Relaxed structures from a DFT study of the reaction AsH3(g) → AsH2* + H* (dissociative adsorption) at two top atoms that surface each other across a trough (bare Si and bare Si) on otherwise H-covered Si(110)

They can include metastable forms and reference structures, such as a clean host or a free molecule. Learned potentials proposed many of the starting structures, and made any amorphous part.

A slab (H22Si60), relaxed in r2SCAN+rVV10 with the first 24 atoms held:
82
Lattice="11.5311 0 0 0 10.8716 0 0 0 25" pbc="T T F"
H 0 0.499 6
H 3.844 0.499 6
H 7.687 0.499 6
H 1.922 3.578 6
H 5.766 3.578 6
H 9.609 3.578 6
H 0 5.934 6
H 3.844 5.934 6
H 7.687 5.934 6
H 1.922 9.014 6
H 5.766 9.014 6
H 9.609 9.014 6
Si 0 1.359 7.217
Si 3.844 1.359 7.217
Si 7.687 1.359 7.217
Si 1.922 2.718 7.217
Si 5.766 2.718 7.217
Si 9.609 2.718 7.217
Si 0 6.795 7.217
Si 3.844 6.795 7.217
Si 7.687 6.795 7.217
Si 1.922 8.154 7.217
Si 5.766 8.154 7.217
Si 9.609 8.154 7.217
Si -0.001 -0.001 9.129
Si 3.844 -0.001 9.134
Si 1.92 4.075 9.131
Si 5.766 4.082 9.119
Si 9.61 4.076 9.133
Si -0.001 5.437 9.133
Si 3.843 5.431 9.119
Si 7.689 5.437 9.131
Si 1.92 9.515 9.132
Si 5.766 9.514 9.134
Si 9.61 9.513 9.129
Si 7.689 10.87 9.132
Si 1.92 2.711 11.048
Si 5.773 2.712 11.028
Si 3.837 6.8 11.028
Si 7.689 6.802 11.048
Si 0.004 1.349 11.053
Si 3.847 1.357 11.059
Si 7.69 1.357 11.053
Si 9.615 2.714 11.053
Si 11.526 6.799 11.053
Si 1.919 8.156 11.053
Si 5.762 8.155 11.059
Si 9.606 8.164 11.053
Si 5.766 4.098 12.932
Si 3.843 5.417 12.934
Si 3.844 -0.001 12.987
Si 7.679 0.016 12.989
Si 1.916 4.069 12.963
Si 9.61 4.075 12.97
Si 0 5.438 12.97
Si 7.694 5.444 12.963
Si 1.93 9.495 12.99
Si 5.765 9.512 12.988
Si 9.605 9.52 12.98
Si 0.005 10.863 12.98
Si 5.724 2.764 14.825
Si 3.886 6.742 14.833
Si 3.839 1.405 14.896
Si 7.642 1.424 14.901
Si 11.517 1.366 14.885
Si 1.9 2.719 14.884
Si 9.599 2.717 14.887
Si 0.011 6.795 14.888
Si 7.709 6.794 14.884
Si 1.97 8.087 14.901
Si 5.769 8.106 14.896
Si 9.624 8.146 14.885
H 3.875 0.536 16.111
H 7.619 0.545 16.109
H 11.522 0.494 16.099
H 1.898 3.604 16.088
H 9.625 3.6 16.093
H 7.712 5.908 16.088
H 11.516 5.912 16.093
H 1.99 8.967 16.109
H 5.735 8.976 16.111
H 9.619 9.019 16.098

A slab (AsH25Si60), relaxed in r2SCAN+rVV10 with the first 24 atoms held:
86
Lattice="11.5311 0 0 0 10.8716 0 0 0 25" pbc="T T F"
H 0 0.499 6
H 3.844 0.499 6
H 7.687 0.499 6
H 1.922 3.578 6
H 5.766 3.578 6
H 9.609 3.578 6
H 0 5.934 6
H 3.844 5.934 6
H 7.687 5.934 6
H 1.922 9.014 6
H 5.766 9.014 6
H 9.609 9.014 6
Si 0 1.359 7.217
Si 3.844 1.359 7.217
Si 7.687 1.359 7.217
Si 1.922 2.718 7.217
Si 5.766 2.718 7.217
Si 9.609 2.718 7.217
Si 0 6.795 7.217
Si 3.844 6.795 7.217
Si 7.687 6.795 7.217
Si 1.922 8.154 7.217
Si 5.766 8.154 7.217
Si 9.609 8.154 7.217
Si 3.844 0 9.13
Si 1.923 4.078 9.129
Si 5.764 4.079 9.13
Si 9.609 4.081 9.127
Si 0.002 5.434 9.128
Si 3.843 5.438 9.137
Si 7.686 5.435 9.129
Si 1.923 9.512 9.129
Si 5.764 9.512 9.13
Si 9.609 9.513 9.129
Si 0.001 10.87 9.129
Si 7.686 10.87 9.129
Si 3.844 1.364 11.047
Si 7.688 1.364 11.043
Si 11.528 1.367 11.042
Si 1.922 2.721 11.049
Si 9.608 2.724 11.045
Si 0.003 6.791 11.047
Si 7.686 6.791 11.049
Si 5.763 8.149 11.047
Si 9.611 8.145 11.042
Si 1.924 8.151 11.047
Si 5.764 2.723 11.05
Si 3.843 6.788 11.069
Si 3.844 0.005 12.964
Si 11.523 0.002 12.953
Si 1.922 4.074 12.975
Si 5.767 4.072 12.98
Si 9.61 4.077 12.97
Si 0.001 5.436 12.97
Si 3.844 5.433 13.007
Si 7.687 5.435 12.972
Si 1.916 9.527 12.952
Si 5.767 9.519 12.955
Si 9.61 9.504 12.957
Si 7.695 10.865 12.951
Si 7.702 1.342 14.866
Si 3.85 1.363 14.884
Si 11.527 1.353 14.871
Si 1.917 2.691 14.875
Si 5.787 2.686 14.878
Si 9.611 2.701 14.875
Si 0.005 6.812 14.874
Si 3.832 6.831 14.906
Si 7.682 6.808 14.878
Si 9.608 8.147 14.876
Si 1.918 8.171 14.862
Si 5.762 8.158 14.864
H 3.845 0.482 16.092
H 7.705 0.467 16.077
H 11.524 0.474 16.08
H 5.828 3.542 16.099
H 1.889 3.554 16.094
H 9.605 3.569 16.093
H 0.007 5.94 16.089
H 7.673 5.938 16.095
H 1.922 9.035 16.082
H 5.761 9.027 16.081
H 9.611 9.026 16.085
As 3.873 5.687 17.016
H 2.368 5.819 17.187
H 4.106 7.021 17.714

A slab (AsH25Si60), relaxed in r2SCAN+rVV10 with the first 24 atoms held:
86
Lattice="11.5311 0 0 0 10.8716 0 0 0 25" pbc="T T F"
H 0 0.499 6
H 3.844 0.499 6
H 7.687 0.499 6
H 1.922 3.578 6
H 5.766 3.578 6
H 9.609 3.578 6
H 0 5.934 6
H 3.844 5.934 6
H 7.687 5.934 6
H 1.922 9.014 6
H 5.766 9.014 6
H 9.609 9.014 6
Si 0 1.359 7.217
Si 3.844 1.359 7.217
Si 7.687 1.359 7.217
Si 1.922 2.718 7.217
Si 5.766 2.718 7.217
Si 9.609 2.718 7.217
Si 0 6.795 7.217
Si 3.844 6.795 7.217
Si 7.687 6.795 7.217
Si 1.922 8.154 7.217
Si 5.766 8.154 7.217
Si 9.609 8.154 7.217
Si 3.844 0 9.13
Si 1.924 4.079 9.13
Si 5.764 4.079 9.13
Si 9.609 4.082 9.125
Si 0.002 5.434 9.127
Si 3.844 5.439 9.142
Si 7.685 5.434 9.127
Si 1.924 9.511 9.129
Si 5.763 9.511 9.129
Si 9.609 9.513 9.13
Si 0.001 10.87 9.129
Si 7.686 10.87 9.129
Si 3.843 1.368 11.044
Si 7.69 1.37 11.04
Si 11.528 1.37 11.04
Si 9.609 2.728 11.043
Si 0.003 6.788 11.048
Si 7.684 6.788 11.048
Si 1.924 8.146 11.044
Si 5.763 8.146 11.044
Si 9.609 8.14 11.039
Si 1.923 2.726 11.052
Si 5.764 2.726 11.052
Si 3.844 6.782 11.084
Si 1.915 9.529 12.94
Si 5.772 9.529 12.939
Si 7.7 10.868 12.942
Si 11.518 10.868 12.943
Si 3.844 0.004 12.954
Si 1.92 4.072 12.987
Si 5.767 4.072 12.987
Si 9.609 4.078 12.972
Si 0.001 5.436 12.975
Si 3.843 5.431 13.035
Si 7.685 5.436 12.975
Si 9.609 9.498 12.952
Si 3.843 1.349 14.88
Si 7.702 1.335 14.863
Si 11.516 1.336 14.864
Si 1.906 2.669 14.873
Si 5.782 2.668 14.873
Si 9.609 2.696 14.873
Si 0.009 6.817 14.876
Si 7.677 6.818 14.876
Si 3.843 6.86 14.926
Si 9.609 8.148 14.876
Si 1.916 8.186 14.854
Si 5.77 8.186 14.853
H 3.843 0.463 16.084
H 7.709 0.456 16.071
H 11.509 0.457 16.072
H 1.864 3.514 16.102
H 5.824 3.512 16.103
H 9.608 3.56 16.093
H 0.024 5.95 16.094
H 7.661 5.951 16.094
H 9.609 9.032 16.081
H 1.902 9.06 16.068
H 5.783 9.061 16.066
H 2.753 5.104 17.031
H 4.938 5.094 17.014
As 3.851 6.135 17.197

A slab (AsH25Si60), relaxed in r2SCAN+rVV10 with the first 24 atoms held:
86
Lattice="11.5311 0 0 0 10.8716 0 0 0 25" pbc="T T F"
H 0 0.499 6
H 3.844 0.499 6
H 7.687 0.499 6
H 1.922 3.578 6
H 5.766 3.578 6
H 9.609 3.578 6
H 0 5.934 6
H 3.844 5.934 6
H 7.687 5.934 6
H 1.922 9.014 6
H 5.766 9.014 6
H 9.609 9.014 6
Si 0 1.359 7.217
Si 3.844 1.359 7.217
Si 7.687 1.359 7.217
Si 1.922 2.718 7.217
Si 5.766 2.718 7.217
Si 9.609 2.718 7.217
Si 0 6.795 7.217
Si 3.844 6.795 7.217
Si 7.687 6.795 7.217
Si 1.922 8.154 7.217
Si 5.766 8.154 7.217
Si 9.609 8.154 7.217
Si 3.844 0 9.134
Si 7.687 0 9.132
Si 1.923 4.077 9.13
Si 5.765 4.079 9.125
Si 9.609 4.079 9.129
Si 0.001 5.434 9.129
Si 3.844 5.434 9.124
Si 7.686 5.436 9.13
Si 1.922 9.513 9.132
Si 5.765 9.513 9.134
Si 9.609 9.514 9.13
Si 0 10.87 9.129
Si -0.001 1.359 11.046
Si 1.922 2.716 11.048
Si 5.766 2.719 11.042
Si 9.61 2.721 11.047
Si -0.001 6.793 11.048
Si 3.843 6.793 11.042
Si 7.686 6.797 11.049
Si 9.609 8.152 11.047
Si 3.845 1.358 11.057
Si 7.689 1.363 11.05
Si 1.922 8.151 11.051
Si 5.763 8.155 11.057
Si 7.692 0.005 12.971
Si 1.918 4.074 12.967
Si 5.767 4.084 12.964
Si 9.61 4.077 12.969
Si 0 5.437 12.97
Si 3.842 5.427 12.961
Si 7.69 5.439 12.968
Si 1.918 9.508 12.973
Si 5.769 9.519 12.979
Si 9.61 9.509 12.968
Si 3.84 10.869 12.981
Si 11.529 10.87 12.965
Si 5.764 2.691 14.828
Si 3.847 6.82 14.825
Si 3.84 1.381 14.892
Si 7.686 1.377 14.888
Si 11.527 1.363 14.876
Si 1.912 2.713 14.88
Si 9.611 2.713 14.882
Si 0.001 6.798 14.886
Si 7.692 6.797 14.883
Si 1.926 8.134 14.888
Si 5.767 8.135 14.886
Si 9.612 8.144 14.881
H 3.854 0.516 16.112
H 7.674 0.502 16.099
H 11.528 0.489 16.089
H 1.893 3.592 16.09
H 9.62 3.589 16.094
H 7.694 5.915 16.091
H 11.527 5.92 16.096
H 1.944 9.003 16.104
H 5.747 8.996 16.109
H 9.609 9.02 16.093
H 4.503 4.212 17.174
As 3.968 5.513 17.739
H 5.358 6.101 17.87
H 3.982 4.997 19.182
